Relaxed crystal structures

Ta2NiAl3 (R-3m), relaxed in r2SCAN:
{"group": "R-3m", "cell": {"a": 5.078, "c": 11.777}, "sites": [["Ta", "6c", 0, 0, 0.3776], ["Ni", "3a", 0, 0, 0], ["Al", "9d", 0.5, 0, 0.5]]}

Ta2NiBe3 (R-3m), relaxed in r2SCAN:
{"group": "R-3m", "cell": {"a": 4.644, "c": 11.28}, "sites": [["Ta", "6c", 0, 0, 0.3751], ["Ni", "3a", 0, 0, 0], ["Be", "9d", 0.5, 0, 0.5]]}

TaMoNiB2 (Imm2), relaxed in r2SCAN:
{"group": "Imm2", "cell": {"a": 3.212, "b": 4.6, "c": 7.171}, "sites": [["Ta", "2b", 0, 0.5, 0.203], ["Mo", "2b", 0, 0.5, 0.7979], ["Ni", "2a", 0, 0, -0.002], ["B", "4d", 0, 0.2002, 0.4964]]}

TaVNiB2 (Imm2), relaxed in r2SCAN:
{"group": "Imm2", "cell": {"a": 3.16, "b": 4.537, "c": 7.093}, "sites": [["Ta", "2b", 0, 0.5, 0.203], ["V", "2b", 0, 0.5, 0.7944], ["Ni", "2a", 0, 0, -0.0005], ["B", "4d", 0, 0.1969, 0.4903]]}

TaCrNiB2 (Imm2), relaxed in r2SCAN:
{"group": "Imm2", "cell": {"a": 3.117, "b": 4.501, "c": 7.069}, "sites": [["Ta", "2b", 0, 0.5, 0.203], ["Cr", "2b", 0, 0.5, 0.8022], ["Ni", "2a", 0, 0, 0.0015], ["B", "4d", 0, 0.1955, 0.4877]]}

TaNiB2 (Pnma), relaxed in PBEsol:
{"group": "Pnma", "cell": {"a": 5.36, "b": 3.223, "c": 8.737}, "sites": [["Ta", "4c", 0.1318, 0.25, 0.6437], ["Ni", "4c", 0.1454, 0.25, 0.9434], ["B", "4c", 0.0295, 0.25, 0.1696], ["B", "4c", 0.6987, 0.25, 0.1627]]}

TaNi2B2 (I4/mmm), relaxed in r2SCAN:
{"group": "I4/mmm", "cell": {"a": 3.317, "c": 8.708}, "sites": [["Ta", "2a", 0, 0, 0], ["Ni", "4d", 0, 0.5, 0.25], ["B", "4e", 0, 0, 0.3993]]}

TaCoNiB2 (I-4m2), relaxed in r2SCAN:
{"group": "I-4m2", "cell": {"a": 3.323, "c": 8.608}, "sites": [["Ta", "2a", 0, 0, 0], ["Ni", "2c", 0, 0.5, 0.25], ["Co", "2d", 0, 0.5, 0.75], ["B", "4e", 0, 0, 0.3962]]}

TaReNiB2 (Imm2), relaxed in PBEsol:
{"group": "Imm2", "cell": {"a": 3.158, "b": 4.56, "c": 7.141}, "sites": [["Ta", "2b", 0, 0.5, 0.203], ["Re", "2b", 0, 0.5, 0.8016], ["Ni", "2a", 0, 0, 0.0032], ["B", "4d", 0, 0.2013, 0.4977]]}

TaNiB2 (C2/m), relaxed in PBEsol:
{"group": "C2/m", "cell": {"a": 9.109, "b": 3.216, "c": 5.367, "beta": 106.25}, "sites": [["Ta", "4i", 0.6064, 0, 0.3017], ["Ni", "4i", 0.3069, 0, 0.1735], ["B", "4i", 0.9186, 0, 0.0486], ["B", "4i", 0.9136, 0, 0.3768]]}

TaNi2B2 (I4/mmm), relaxed in PBEsol:
{"group": "I4/mmm", "cell": {"a": 3.309, "c": 8.676}, "sites": [["Ta", "2a", 0, 0, 0], ["Ni", "4d", 0, 0.5, 0.25], ["B", "4e", 0, 0, 0.3991]]}

Ta3Ni2Be7 (R-3m), relaxed in r2SCAN:
{"group": "R-3m", "cell": {"a": 4.567, "c": 21.51}, "sites": [["Ta", "3a", 0, 0, 0], ["Ta", "6c", 0, 0, 0.1426], ["Be", "3b", 0, 0, 0.5], ["Ni", "6c", 0, 0, 0.3349], ["Be", "18h", 0.5038, 0.4962, 0.0833]]}

TaNiRuB2 (Imm2), relaxed in r2SCAN:
{"group": "Imm2", "cell": {"a": 3.259, "b": 4.461, "c": 7.054}, "sites": [["Ta", "2b", 0, 0.5, 0.203], ["Ru", "2b", 0, 0.5, 0.7988], ["Ni", "2a", 0, 0, 0.0033], ["B", "4d", 0, 0.2021, 0.4991]]}

TaMoNiBe3 (R3m), relaxed in r2SCAN:
{"group": "R3m", "cell": {"a": 4.6, "c": 10.982}, "sites": [["Ta", "3a", 0, 0, 0.375], ["Mo", "3a", 0, 0, 0.621], ["Ni", "3a", 0, 0, -0.0025], ["Be", "9b", 0.499, 0.501, 0.4979]]}

Ta2NiRuB4 (Cm), relaxed in r2SCAN:
{"group": "Cm", "cell": {"a": 9.483, "b": 3.292, "c": 5.421, "beta": 105.47}, "sites": [["Ta", "2a", 0.6064, 0, 0.3017], ["Ta", "2a", 0.3984, 0, 0.71], ["Ni", "2a", 0.317, 0, 0.197], ["Ru", "2a", 0.6956, 0, 0.8354], ["B", "2a", 0.9246, 0, 0.0584], ["B", "2a", 0.0832, 0, 0.9638], ["B", "2a", 0.917, 0, 0.3856], ["B", "2a", 0.082, 0, 0.6232]]}

Ta2NbNi2RuB4 (Pmm2), relaxed in PBEsol:
{"group": "Pmm2", "cell": {"a": 3.229, "b": 4.555, "c": 7.166}, "sites": [["Ta", "1b", 0, 0.5, 0.2], ["Ta", "1c", 0.5, 0, 0.7017], ["Ru", "1b", 0, 0.5, 0.8028], ["Nb", "1c", 0.5, 0, 0.2911], ["Ni", "1a", 0, 0, -0.0067], ["Ni", "1d", 0.5, 0.5, 0.5039], ["B", "2g", 0, 0.2016, 0.4974], ["B", "2h", 0.5, 0.3004, 0.9912]]}

Ta2MoTcNi2B4 (Pmm2), relaxed in r2SCAN:
{"group": "Pmm2", "cell": {"a": 3.18, "b": 4.58, "c": 7.189}, "sites": [["Ta", "1b", 0, 0.5, 0.202], ["Ta", "1c", 0.5, 0, 0.7012], ["Tc", "1b", 0, 0.5, 0.8023], ["Mo", "1c", 0.5, 0, 0.2968], ["Ni", "1a", 0, 0, -0.0029], ["Ni", "1d", 0.5, 0.5, 0.5001], ["B", "2g", 0, 0.1992, 0.4948], ["B", "2h", 0.5, 0.2987, 0.9951]]}
